Relaxed structures from a DFT study of Ag substituting for Al at the (101)[010] symmetric tilt grain boundary in θ-CuAl2

They can include metastable forms and reference structures, such as a clean host or a free molecule. Learned potentials proposed many of the starting structures, and made any amorphous part.

A periodic cell (1 Ag, 111 Al and 56 Cu atoms), relaxed in r2SCAN with the first 28 atoms held:
168
Lattice="9.0021 -3.8423 0 6.0014 7.6847 0 0 0 26.5595" pbc="T T T"
Cu 6.043 -1.487 0
Al 4.078 0.1 0
Al 10.079 0.101 0
Al 1.006 0.968 0
Al 7.007 0.969 0
Cu 3.042 2.355 0
Cu 9.043 2.356 0
Al 7.079 3.943 0
Al 13.08 3.943 0
Al 4.006 4.811 0
Al 10.007 4.811 0
Cu 6.042 6.198 0
Al 8.067 -1.391 1.569
Al 5.066 2.451 1.569
Al 11.068 2.452 1.569
Al 8.067 6.294 1.569
Cu 8.968 -3.787 1.955
Cu 5.968 0.055 1.955
Cu 11.969 0.055 1.955
Cu 8.968 3.897 1.955
Cu 8.968 -3.787 24.604
Cu 5.968 0.055 24.604
Cu 11.969 0.055 24.604
Cu 8.968 3.897 24.604
Al 8.067 -1.391 24.991
Al 5.066 2.451 24.991
Al 11.068 2.452 24.991
Al 8.067 6.294 24.991
Al 2.103 1.588 2.364
Al 8.101 1.591 2.368
Al 5.104 5.432 2.365
Al 11.102 5.433 2.368
Al 3.969 0.086 3.51
Al 9.972 0.085 3.503
Al 6.971 3.926 3.504
Al 12.973 3.927 3.501
Cu 9.007 -2.25 3.809
Cu 6.003 1.59 3.816
Cu 12.008 1.594 3.809
Cu 9.005 5.438 3.811
Al 6.961 -0.756 4.178
Al 3.965 3.09 4.176
Al 9.966 3.093 4.171
Al 6.963 6.93 4.173
Al 2.056 1.591 5.359
Al 8.054 1.593 5.356
Al 5.058 5.43 5.364
Al 11.053 5.436 5.367
Cu 3.004 -0.751 5.704
Cu 9.013 -0.755 5.696
Cu 6.012 3.085 5.703
Cu 12.021 3.088 5.696
Al 8.054 -3.085 6.036
Al 11.081 0.738 6.032
Al 8.054 4.593 6.034
Al 5.07 0.734 6.051
Al 3.979 3.081 7.245
Al 9.982 3.11 7.216
Al 6.954 6.941 7.242
Al 6.987 -0.744 7.268
Cu 9.06 0.789 7.53
Cu 3.016 0.746 7.583
Cu 6.019 4.587 7.581
Cu 12.025 4.592 7.574
Al 3.962 -1.612 7.906
Al 9.976 -1.59 7.899
Al 6.989 2.232 7.908
Al 12.976 2.241 7.905
Al 8.052 -3.094 9.109
Al 5.067 0.726 9.117
Al 11.063 0.747 9.106
Al 8.053 4.587 9.118
Cu 9.048 2.286 9.431
Cu 5.954 -1.641 9.481
Cu 3.024 2.233 9.467
Cu 6.005 6.075 9.471
Ag 8.136 -0.173 9.839
Al 2.046 -0.116 9.769
Al 5.068 3.721 9.786
Al 11.051 3.737 9.779
Al 9.969 -1.671 10.945
Al 3.889 -1.631 10.936
Al 6.947 2.162 10.897
Al 12.913 2.218 10.916
Cu 3.042 3.757 11.334
Cu 9.034 3.755 11.339
Cu 6.04 7.595 11.335
Cu 5.967 -0.102 11.354
Al 6.921 -2.474 11.717
Al 3.915 1.364 11.732
Al 9.918 1.376 11.707
Al 6.922 5.2 11.72
Cu 8.943 -2.382 13.29
Al 4.98 -1.009 13.308
Al 10.96 -0.957 13.295
Al 1.909 -0.123 13.31
Al 7.905 -0.122 13.296
Cu 5.939 1.455 13.293
Cu 11.949 1.466 13.28
Al 7.951 2.872 13.283
Al 13.987 2.853 13.287
Al 4.913 3.716 13.316
Al 10.906 3.716 13.319
Cu 8.94 5.301 13.295
Al 9.913 1.364 14.847
Al 6.917 -2.486 14.863
Al 3.912 1.359 14.859
Al 6.912 5.199 14.866
Cu 3.021 3.77 15.248
Cu 9.02 3.756 15.245
Cu 6.023 7.605 15.248
Cu 6.018 -0.08 15.257
Al 3.889 -1.619 15.669
Al 9.897 -1.614 15.657
Al 6.89 2.228 15.657
Al 12.898 2.234 15.657
Al 2.027 -0.101 16.794
Al 8.03 -0.109 16.791
Al 5.028 3.742 16.791
Al 11.029 3.737 16.792
Cu 5.995 -1.614 17.108
Cu 2.996 2.234 17.101
Cu 8.995 2.228 17.101
Cu 5.996 6.075 17.105
Al 8.036 -3.107 17.467
Al 5.034 0.736 17.468
Al 11.037 0.738 17.462
Al 8.037 4.574 17.466
Al 3.951 -1.612 18.66
Al 9.954 -1.608 18.656
Al 6.953 2.233 18.658
Al 12.954 2.232 18.66
Cu 2.994 0.738 18.986
Cu 8.995 0.736 18.985
Cu 5.997 4.58 18.986
Cu 11.996 4.577 18.99
Al 6.95 -0.764 19.331
Al 3.951 3.08 19.328
Al 9.95 3.079 19.33
Al 6.949 6.924 19.331
Al 8.038 -3.106 20.524
Al 5.038 0.738 20.52
Al 11.04 0.737 20.521
Al 8.041 4.578 20.522
Cu 2.993 -0.762 20.864
Cu 8.994 -0.762 20.864
Cu 5.994 3.08 20.864
Cu 11.994 3.078 20.866
Al 2.036 1.585 21.194
Al 8.038 1.585 21.193
Al 5.038 5.425 21.195
Al 11.038 5.425 21.196
Al 6.954 -0.761 22.386
Al 3.954 3.08 22.387
Al 9.954 3.081 22.386
Al 6.953 6.924 22.386
Cu 8.996 -2.257 22.748
Cu 5.995 1.585 22.748
Cu 11.995 1.584 22.749
Cu 8.995 5.428 22.748
Al 3.96 0.078 23.06
Al 9.962 0.077 23.06
Al 6.962 3.919 23.058
Al 12.962 3.918 23.061
Al 2.096 1.586 24.196
Al 8.098 1.586 24.194
Al 5.098 5.427 24.193
Al 11.099 5.428 24.195

A periodic cell (1 Ag, 111 Al and 56 Cu atoms), relaxed in r2SCAN with the first 28 atoms held:
168
Lattice="9.0021 -3.8423 0 6.0014 7.6847 0 0 0 26.5595" pbc="T T T"
Cu 6.043 -1.487 0
Al 4.078 0.1 0
Al 10.079 0.101 0
Al 1.006 0.968 0
Al 7.007 0.969 0
Cu 3.042 2.355 0
Cu 9.043 2.356 0
Al 7.079 3.943 0
Al 13.08 3.943 0
Al 4.006 4.811 0
Al 10.007 4.811 0
Cu 6.042 6.198 0
Al 8.067 -1.391 1.569
Al 5.066 2.451 1.569
Al 11.068 2.452 1.569
Al 8.067 6.294 1.569
Cu 8.968 -3.787 1.955
Cu 5.968 0.055 1.955
Cu 11.969 0.055 1.955
Cu 8.968 3.897 1.955
Cu 8.968 -3.787 24.604
Cu 5.968 0.055 24.604
Cu 11.969 0.055 24.604
Cu 8.968 3.897 24.604
Al 8.067 -1.391 24.991
Al 5.066 2.451 24.991
Al 11.068 2.452 24.991
Al 8.067 6.294 24.991
Al 2.099 1.589 2.369
Al 8.101 1.588 2.365
Al 5.1 5.432 2.366
Al 11.101 5.432 2.365
Al 3.967 0.081 3.503
Al 9.968 0.082 3.506
Al 6.968 3.924 3.502
Al 12.97 3.926 3.506
Cu 9 -2.251 3.812
Cu 6.001 1.59 3.809
Cu 12.002 1.591 3.812
Cu 9.002 5.432 3.809
Al 6.959 -0.756 4.175
Al 3.957 3.085 4.175
Al 9.957 3.086 4.176
Al 6.957 6.929 4.173
Al 2.044 1.589 5.361
Al 8.051 1.589 5.365
Al 5.049 5.434 5.359
Al 11.049 5.434 5.364
Cu 3.001 -0.759 5.696
Cu 9.005 -0.755 5.701
Cu 6.008 3.085 5.695
Cu 12.003 3.088 5.696
Al 8.052 -3.097 6.039
Al 5.055 0.738 6.031
Al 11.051 0.748 6.043
Al 8.055 4.584 6.038
Al 6.964 -0.753 7.235
Al 3.963 3.09 7.223
Al 9.962 3.092 7.236
Al 6.96 6.935 7.228
Cu 3.01 0.748 7.564
Cu 9.012 0.747 7.581
Cu 6.01 4.589 7.569
Cu 12.014 4.59 7.573
Al 3.964 -1.604 7.905
Al 9.966 -1.599 7.917
Al 6.974 2.248 7.906
Al 12.971 2.246 7.895
Al 8.063 -3.092 9.106
Al 5.075 0.733 9.056
Al 11.061 0.751 9.101
Al 8.054 4.586 9.104
Cu 3.009 2.247 9.447
Cu 6.012 6.084 9.449
Cu 6.015 -1.606 9.462
Cu 9.017 2.238 9.468
Al 2.031 -0.083 9.756
Al 8.077 -0.116 9.782
Al 5.057 3.745 9.759
Al 11.038 3.755 9.768
Al 3.899 -1.591 10.91
Al 6.923 2.229 10.915
Al 12.916 2.252 10.904
Al 9.95 -1.599 11.003
Cu 6.066 -0.087 11.32
Cu 3.075 3.823 11.282
Cu 9.04 3.77 11.325
Cu 6.032 7.597 11.317
Al 4.05 1.39 11.577
Al 6.921 -2.496 11.705
Al 9.955 1.338 11.727
Al 6.943 5.212 11.702
Cu 8.889 -2.431 13.286
Al 4.997 -0.969 13.283
Al 1.861 -0.201 13.312
Al 7.946 -0.146 13.296
Cu 11.97 1.443 13.286
Cu 5.981 1.454 13.285
Ag 2.332 2.41 13.28
Al 8.048 2.805 13.283
Al 14.01 2.818 13.284
Al 4.947 3.729 13.297
Al 10.938 3.7 13.293
Cu 8.979 5.297 13.286
Al 9.954 1.335 14.844
Al 6.92 -2.5 14.867
Al 6.935 5.199 14.873
Al 4.034 1.372 14.986
Cu 9.036 3.77 15.247
Cu 6.062 -0.086 15.251
Cu 3.071 3.819 15.287
Cu 6.024 7.594 15.259
Al 9.949 -1.599 15.558
Al 6.921 2.232 15.649
Al 3.897 -1.589 15.654
Al 12.913 2.251 15.659
Al 2.03 -0.086 16.804
Al 8.078 -0.117 16.78
Al 5.055 3.741 16.803
Al 11.038 3.754 16.795
Cu 6.013 -1.605 17.106
Cu 3.007 2.245 17.118
Cu 9.016 2.237 17.099
Cu 6.008 6.082 17.121
Al 8.057 -3.095 17.465
Al 5.067 0.735 17.507
Al 11.056 0.748 17.467
Al 8.047 4.584 17.465
Al 3.962 -1.603 18.661
Al 9.967 -1.598 18.652
Al 6.973 2.248 18.66
Al 12.969 2.245 18.673
Cu 3.005 0.746 18.997
Cu 9.008 0.746 18.983
Cu 6.005 4.587 18.995
Cu 12.01 4.589 18.992
Al 6.964 -0.753 19.332
Al 3.961 3.088 19.342
Al 9.962 3.09 19.329
Al 6.961 6.932 19.337
Al 8.048 -3.098 20.525
Al 5.046 0.742 20.532
Al 11.047 0.747 20.522
Al 8.049 4.585 20.524
Cu 3 -0.758 20.869
Cu 9.004 -0.755 20.865
Cu 6.006 3.085 20.869
Cu 12.002 3.089 20.869
Al 2.041 1.588 21.199
Al 8.048 1.589 21.196
Al 5.043 5.43 21.203
Al 11.045 5.432 21.199
Al 6.962 -0.755 22.388
Al 3.96 3.085 22.387
Al 9.96 3.086 22.389
Al 6.959 6.929 22.388
Cu 8.999 -2.252 22.75
Cu 6 1.59 22.752
Cu 11.999 1.589 22.75
Cu 8.999 5.432 22.752
Al 3.964 0.081 23.062
Al 9.965 0.082 23.062
Al 6.965 3.924 23.063
Al 12.967 3.923 23.062
Al 2.097 1.588 24.195
Al 8.101 1.587 24.196
Al 5.098 5.43 24.197
Al 11.102 5.427 24.197

A periodic cell (112 Al and 56 Cu atoms), relaxed in r2SCAN with the first 28 atoms held:
168
Lattice="9.0021 -3.8423 0 6.0014 7.6847 0 0 0 26.5595" pbc="T T T"
Cu 6.043 -1.487 0
Al 4.078 0.1 0
Al 10.079 0.101 0
Al 1.006 0.968 0
Al 7.007 0.969 0
Cu 3.042 2.355 0
Cu 9.043 2.356 0
Al 7.079 3.943 0
Al 13.08 3.943 0
Al 4.006 4.811 0
Al 10.007 4.811 0
Cu 6.042 6.198 0
Al 8.067 -1.391 1.569
Al 5.066 2.451 1.569
Al 11.068 2.452 1.569
Al 8.067 6.294 1.569
Cu 8.968 -3.787 1.955
Cu 5.968 0.055 1.955
Cu 11.969 0.055 1.955
Cu 8.968 3.897 1.955
Cu 8.968 -3.787 24.604
Cu 5.968 0.055 24.604
Cu 11.969 0.055 24.604
Cu 8.968 3.897 24.604
Al 8.067 -1.391 24.991
Al 5.066 2.451 24.991
Al 11.068 2.452 24.991
Al 8.067 6.294 24.991
Al 2.1 1.588 2.368
Al 8.101 1.588 2.368
Al 5.101 5.431 2.368
Al 11.102 5.431 2.368
Al 3.968 0.081 3.509
Al 9.969 0.08 3.509
Al 6.968 3.923 3.509
Al 12.97 3.923 3.509
Cu 9.003 -2.254 3.814
Cu 6.002 1.589 3.814
Cu 12.004 1.589 3.814
Cu 9.003 5.431 3.814
Al 6.959 -0.758 4.177
Al 3.959 3.085 4.177
Al 9.96 3.084 4.177
Al 6.959 6.927 4.177
Al 2.049 1.589 5.37
Al 8.05 1.588 5.37
Al 5.049 5.43 5.37
Al 11.051 5.431 5.37
Cu 3.004 -0.76 5.704
Cu 9.005 -0.76 5.704
Cu 6.004 3.082 5.704
Cu 12.006 3.082 5.704
Al 8.055 -3.103 6.043
Al 5.055 0.739 6.044
Al 11.056 0.739 6.043
Al 8.055 4.582 6.044
Al 6.963 -0.755 7.241
Al 3.962 3.088 7.242
Al 9.964 3.087 7.24
Al 6.963 6.93 7.241
Cu 3.012 0.745 7.582
Cu 9.014 0.744 7.58
Cu 6.013 4.587 7.58
Cu 12.014 4.587 7.58
Al 3.967 -1.604 7.914
Al 9.969 -1.604 7.915
Al 6.967 2.238 7.914
Al 12.969 2.238 7.914
Al 8.059 -3.101 9.106
Al 5.057 0.742 9.111
Al 11.06 0.742 9.108
Al 8.059 4.583 9.107
Cu 6.015 -1.605 9.47
Cu 3.015 2.238 9.472
Cu 9.015 2.237 9.47
Cu 6.015 6.08 9.47
Al 2.048 -0.097 9.776
Al 8.049 -0.099 9.775
Al 5.049 3.746 9.775
Al 11.05 3.746 9.774
Al 3.915 -1.605 10.917
Al 9.918 -1.606 10.915
Al 6.915 2.236 10.915
Al 12.917 2.238 10.915
Cu 6.05 -0.072 11.33
Cu 3.05 3.772 11.33
Cu 9.052 3.769 11.329
Cu 6.049 7.613 11.329
Al 6.948 -2.467 11.715
Al 3.943 1.375 11.722
Al 9.949 1.376 11.714
Al 6.949 5.218 11.715
Cu 8.974 -2.373 13.286
Al 5.008 -0.986 13.283
Al 11.004 -0.977 13.284
Al 1.938 -0.119 13.297
Al 7.939 -0.116 13.299
Cu 5.973 1.471 13.285
Cu 11.974 1.469 13.285
Al 8.005 2.864 13.283
Al 14.014 2.855 13.284
Al 4.94 3.727 13.297
Al 10.941 3.726 13.298
Cu 8.974 5.31 13.285
Al 3.942 1.369 14.849
Al 6.945 -2.474 14.856
Al 9.947 1.37 14.857
Al 6.947 5.212 14.856
Cu 6.046 -0.072 15.243
Cu 3.047 3.772 15.242
Cu 9.048 3.769 15.243
Cu 6.045 7.613 15.243
Al 3.915 -1.603 15.648
Al 12.917 2.24 15.65
Al 9.918 -1.604 15.651
Al 6.915 2.238 15.65
Al 2.048 -0.098 16.787
Al 8.05 -0.099 16.788
Al 5.05 3.745 16.788
Al 11.05 3.745 16.789
Cu 6.014 -1.605 17.099
Cu 3.014 2.238 17.096
Cu 9.015 2.237 17.098
Cu 6.015 6.079 17.098
Al 8.055 -3.101 17.463
Al 5.053 0.741 17.459
Al 11.056 0.742 17.461
Al 8.055 4.583 17.462
Al 3.968 -1.603 18.653
Al 9.97 -1.602 18.653
Al 6.968 2.239 18.653
Al 12.971 2.239 18.653
Cu 3.01 0.743 18.983
Cu 9.011 0.743 18.984
Cu 6.011 4.585 18.984
Cu 12.012 4.585 18.985
Al 6.965 -0.757 19.326
Al 3.964 3.086 19.325
Al 9.966 3.086 19.326
Al 6.965 6.928 19.326
Al 8.051 -3.103 20.52
Al 5.05 0.739 20.519
Al 11.052 0.739 20.52
Al 8.051 4.582 20.52
Cu 3.004 -0.76 20.861
Cu 9.005 -0.76 20.862
Cu 6.005 3.082 20.862
Cu 12.006 3.082 20.862
Al 2.046 1.586 21.192
Al 8.047 1.586 21.193
Al 5.046 5.428 21.193
Al 11.047 5.428 21.193
Al 6.961 -0.759 22.385
Al 3.961 3.084 22.385
Al 9.962 3.084 22.385
Al 6.961 6.926 22.385
Cu 9.001 -2.255 22.748
Cu 6.001 1.587 22.747
Cu 12.002 1.587 22.748
Cu 9.001 5.43 22.747
Al 3.965 0.08 23.057
Al 9.967 0.08 23.057
Al 6.966 3.922 23.057
Al 12.967 3.922 23.057
Al 2.1 1.585 24.194
Al 8.101 1.586 24.194
Al 5.101 5.428 24.194
Al 11.102 5.428 24.194

A slab (1 Ag, 111 Al and 56 Cu atoms), relaxed in r2SCAN with the first 28 atoms held:
168
Lattice="9.0021 -3.8423 0 6.0014 7.6847 0 0 0 38.04" pbc="T T F"
Cu 5.957 0.001 16.125
Cu 11.958 0.001 16.125
Cu 8.958 3.843 16.125
Cu 14.96 3.843 16.125
Al 8.061 -1.443 16.526
Al 5.061 2.399 16.526
Al 11.062 2.399 16.526
Al 8.061 6.241 16.526
Cu 6.03 -1.553 18.077
Al 4.078 0.04 18.078
Al 10.079 0.041 18.078
Al 1.004 0.894 18.084
Al 7.005 0.895 18.084
Cu 3.03 2.289 18.077
Cu 9.031 2.29 18.077
Al 7.079 3.883 18.078
Al 13.08 3.883 18.078
Al 4.005 4.737 18.084
Al 10.006 4.737 18.084
Cu 6.03 6.132 18.077
Al 8.042 -1.456 19.645
Al 5.041 2.386 19.645
Al 11.043 2.386 19.645
Al 8.042 6.228 19.645
Cu 5.951 -0.002 20.035
Cu 11.953 -0.001 20.035
Cu 8.952 3.841 20.035
Cu 14.954 3.84 20.035
Al 7.314 -2.097 6.498
Al 4.313 1.746 6.498
Al 10.316 1.748 6.498
Al 7.313 5.588 6.497
Cu 5.969 -0.024 6.761
Cu 11.97 -0.024 6.762
Cu 8.97 3.819 6.761
Cu 14.972 3.818 6.762
Al 3.991 -1.566 7.144
Al 9.992 -1.567 7.146
Al 6.992 2.276 7.145
Al 12.994 2.276 7.144
Al 2.01 -0.078 8.304
Al 8.011 -0.077 8.304
Al 5.01 3.765 8.304
Al 11.012 3.766 8.304
Cu 5.997 -1.618 8.653
Cu 2.996 2.224 8.654
Cu 8.998 2.225 8.653
Cu 5.997 6.067 8.653
Al 8.015 -3.142 9.007
Al 5.014 0.7 9.006
Al 11.015 0.7 9.007
Al 8.015 4.542 9.006
Al 3.954 -1.642 10.178
Al 9.956 -1.642 10.179
Al 6.955 2.201 10.179
Al 12.957 2.201 10.179
Cu 2.979 0.692 10.529
Cu 8.98 0.692 10.528
Cu 5.979 4.535 10.529
Cu 11.981 4.535 10.528
Al 6.944 -0.801 10.855
Al 3.944 3.041 10.855
Al 9.945 3.041 10.854
Al 6.945 6.883 10.855
Al 8.026 -3.155 12.044
Al 5.026 0.687 12.045
Al 11.027 0.688 12.044
Al 8.027 4.529 12.044
Cu 2.982 -0.811 12.396
Cu 8.984 -0.811 12.396
Cu 5.983 3.031 12.396
Cu 11.984 3.032 12.396
Al 2.024 1.539 12.72
Al 8.025 1.539 12.72
Al 5.024 5.381 12.72
Al 11.026 5.381 12.72
Al 6.939 -0.813 13.909
Al 3.938 3.029 13.909
Al 9.94 3.029 13.909
Al 6.939 6.871 13.909
Cu 8.982 -2.309 14.27
Cu 5.981 1.533 14.27
Cu 11.983 1.533 14.27
Cu 8.982 5.376 14.27
Al 3.948 0.021 14.591
Al 9.95 0.021 14.591
Al 6.949 3.863 14.591
Al 12.95 3.864 14.59
Al 2.082 1.532 15.719
Al 8.083 1.533 15.72
Al 5.082 5.375 15.719
Al 11.084 5.375 15.72
Al 11.081 5.375 20.448
Al 2.081 1.533 20.45
Al 8.08 1.535 20.451
Al 5.081 5.375 20.451
Al 3.949 0.027 21.58
Al 9.949 0.03 21.575
Al 6.947 3.87 21.576
Al 12.949 3.872 21.579
Cu 8.984 -2.309 21.893
Cu 5.982 1.533 21.893
Cu 11.985 1.535 21.895
Cu 8.984 5.376 21.894
Al 3.945 3.032 22.249
Al 6.942 -0.812 22.253
Al 9.946 3.032 22.252
Al 6.945 6.872 22.251
Al 2.036 1.53 23.434
Al 8.039 1.532 23.431
Al 5.037 5.377 23.435
Al 11.039 5.375 23.441
Cu 2.99 -0.819 23.777
Cu 8.992 -0.816 23.771
Cu 5.992 3.027 23.778
Cu 11.993 3.035 23.78
Al 8.041 -3.157 24.124
Al 5.039 0.684 24.119
Al 11.039 0.689 24.118
Al 8.042 4.522 24.119
Al 6.955 -0.808 25.315
Al 3.95 3.036 25.302
Al 9.957 3.034 25.319
Al 6.956 6.874 25.311
Cu 2.994 0.69 25.634
Cu 8.995 0.687 25.631
Cu 5.995 4.535 25.637
Cu 12.001 4.538 25.654
Al 9.954 -1.656 25.99
Al 3.962 -1.647 26.001
Al 6.961 2.187 25.986
Al 12.966 2.191 25.984
Al 8.048 -3.144 27.194
Al 5.047 0.702 27.171
Al 11.043 0.695 27.158
Al 8.045 4.528 27.169
Cu 6.018 -1.655 27.539
Cu 3.007 2.19 27.498
Cu 9.011 2.172 27.512
Cu 6.011 6.024 27.512
Al 2.042 -0.154 27.847
Al 8.044 -0.163 27.84
Al 5.033 3.689 27.849
Al 11.042 3.686 27.856
Al 3.967 -1.654 29.017
Al 9.985 -1.663 29.047
Al 6.975 2.183 29.029
Al 12.978 2.191 29.026
Cu 5.984 -0.097 29.372
Cu 2.98 3.73 29.358
Cu 8.997 3.71 29.367
Cu 6.003 7.547 29.378
Al 3.955 1.422 29.729
Al 6.976 5.229 29.74
Al 7.043 -2.353 29.799
Al 9.943 1.395 29.753
Al 2.051 -0.139 30.881
Al 4.955 3.789 30.924
Al 11.019 3.782 30.875
Ag 8.049 -0.038 31.115
Cu 9.134 -2.474 31.311
Cu 5.928 1.522 31.259
Cu 11.991 1.474 31.264
Cu 9.038 5.276 31.266
Al 4.774 -0.692 31.503
Al 10.724 -0.639 31.545
Al 7.695 3.196 31.542
Al 13.69 3.214 31.531

A slab (1 Ag, 111 Al and 56 Cu atoms), relaxed in r2SCAN with the first 28 atoms held:
168
Lattice="9.0021 -3.8423 0 6.0014 7.6847 0 0 0 38.04" pbc="T T F"
Cu 5.957 0.001 16.125
Cu 11.958 0.001 16.125
Cu 8.958 3.843 16.125
Cu 14.96 3.843 16.125
Al 8.061 -1.443 16.526
Al 5.061 2.399 16.526
Al 11.062 2.399 16.526
Al 8.061 6.241 16.526
Cu 6.03 -1.553 18.077
Al 4.078 0.04 18.078
Al 10.079 0.041 18.078
Al 1.004 0.894 18.084
Al 7.005 0.895 18.084
Cu 3.03 2.289 18.077
Cu 9.031 2.29 18.077
Al 7.079 3.883 18.078
Al 13.08 3.883 18.078
Al 4.005 4.737 18.084
Al 10.006 4.737 18.084
Cu 6.03 6.132 18.077
Al 8.042 -1.456 19.645
Al 5.041 2.386 19.645
Al 11.043 2.386 19.645
Al 8.042 6.228 19.645
Cu 5.951 -0.002 20.035
Cu 11.953 -0.001 20.035
Cu 8.952 3.841 20.035
Cu 14.954 3.84 20.035
Al 7.316 -2.096 6.496
Al 4.314 1.745 6.497
Al 10.317 1.745 6.497
Al 7.314 5.586 6.497
Cu 5.97 -0.025 6.761
Cu 11.972 -0.025 6.761
Cu 8.971 3.817 6.762
Cu 14.972 3.817 6.761
Al 3.992 -1.568 7.145
Al 9.994 -1.567 7.143
Al 6.992 2.275 7.145
Al 12.995 2.275 7.143
Al 2.011 -0.078 8.303
Al 8.012 -0.079 8.304
Al 5.011 3.765 8.303
Al 11.013 3.764 8.304
Cu 5.998 -1.619 8.653
Cu 2.997 2.224 8.652
Cu 8.998 2.223 8.653
Cu 5.998 6.066 8.653
Al 8.016 -3.143 9.005
Al 5.015 0.699 9.006
Al 11.017 0.699 9.006
Al 8.016 4.541 9.006
Al 3.956 -1.643 10.179
Al 9.957 -1.642 10.178
Al 6.956 2.2 10.178
Al 12.958 2.2 10.178
Cu 2.98 0.692 10.528
Cu 8.981 0.692 10.529
Cu 5.981 4.534 10.528
Cu 11.982 4.534 10.528
Al 6.946 -0.802 10.855
Al 3.944 3.04 10.854
Al 9.946 3.04 10.854
Al 6.945 6.883 10.855
Al 8.028 -3.155 12.045
Al 5.026 0.688 12.044
Al 11.029 0.687 12.044
Al 8.028 4.53 12.044
Cu 2.983 -0.811 12.396
Cu 8.984 -0.811 12.396
Cu 5.984 3.031 12.395
Cu 11.985 3.031 12.396
Al 2.025 1.538 12.72
Al 8.026 1.538 12.72
Al 5.025 5.38 12.72
Al 11.027 5.381 12.72
Al 6.94 -0.813 13.909
Al 3.939 3.029 13.909
Al 9.941 3.029 13.909
Al 6.939 6.871 13.909
Cu 8.983 -2.309 14.271
Cu 5.982 1.533 14.269
Cu 11.983 1.533 14.27
Cu 8.982 5.376 14.27
Al 3.948 0.022 14.591
Al 9.95 0.021 14.592
Al 6.949 3.864 14.59
Al 12.951 3.863 14.59
Al 2.082 1.533 15.721
Al 8.083 1.533 15.719
Al 5.083 5.375 15.719
Al 11.085 5.375 15.719
Al 5.078 5.377 20.449
Al 11.08 5.375 20.45
Al 2.074 1.535 20.452
Al 8.082 1.532 20.451
Al 3.948 0.024 21.571
Al 9.945 0.028 21.581
Al 6.944 3.87 21.571
Al 12.948 3.871 21.581
Cu 8.98 -2.313 21.901
Cu 5.981 1.533 21.889
Cu 11.984 1.535 21.897
Cu 8.982 5.373 21.892
Al 6.941 -0.813 22.249
Al 3.941 3.031 22.249
Al 9.943 3.028 22.25
Al 6.943 6.872 22.248
Al 2.038 1.528 23.427
Al 8.036 1.531 23.43
Al 5.034 5.376 23.433
Al 11.036 5.373 23.436
Cu 2.985 -0.818 23.768
Cu 8.985 -0.818 23.784
Cu 5.989 3.026 23.769
Cu 11.989 3.031 23.782
Al 8.044 -3.163 24.139
Al 5.035 0.678 24.108
Al 11.029 0.688 24.12
Al 8.034 4.526 24.118
Al 6.931 -0.809 25.305
Al 3.949 3.031 25.289
Al 9.942 3.035 25.315
Al 6.958 6.861 25.327
Cu 2.99 0.674 25.634
Cu 8.982 0.688 25.643
Cu 5.984 4.529 25.634
Cu 11.988 4.532 25.651
Al 3.94 -1.663 25.984
Al 9.964 -1.671 25.967
Al 6.943 2.186 25.98
Al 12.945 2.18 25.99
Al 8.02 -3.167 27.198
Al 5.035 0.683 27.173
Al 11.027 0.688 27.172
Al 8.023 4.538 27.173
Cu 5.976 -1.661 27.523
Cu 3.061 2.195 27.469
Cu 8.981 2.194 27.51
Cu 5.982 6.019 27.514
Al 7.929 -0.084 27.833
Al 5.041 3.687 27.848
Al 1.999 -0.145 27.87
Al 11.004 3.697 27.858
Ag 9.814 -1.645 28.836
Al 12.917 2.17 29.015
Al 3.94 -1.644 29.059
Al 6.957 2.191 29.073
Cu 5.95 -0.132 29.399
Cu 3 3.711 29.353
Cu 8.965 3.714 29.381
Cu 5.911 7.475 29.44
Al 3.949 1.408 29.724
Al 9.909 1.363 29.734
Al 6.963 5.244 29.738
Al 6.906 -2.463 29.765
Al 7.948 -0.134 30.93
Al 1.944 -0.042 30.887
Al 10.927 3.708 30.911
Al 4.976 3.766 30.894
Cu 8.894 -2.45 31.32
Cu 11.936 1.396 31.251
Cu 6.001 1.464 31.29
Cu 8.998 5.313 31.288
Al 10.649 -0.783 31.402
Al 4.621 -0.572 31.565
Al 7.651 3.25 31.561
Al 13.576 3.162 31.553
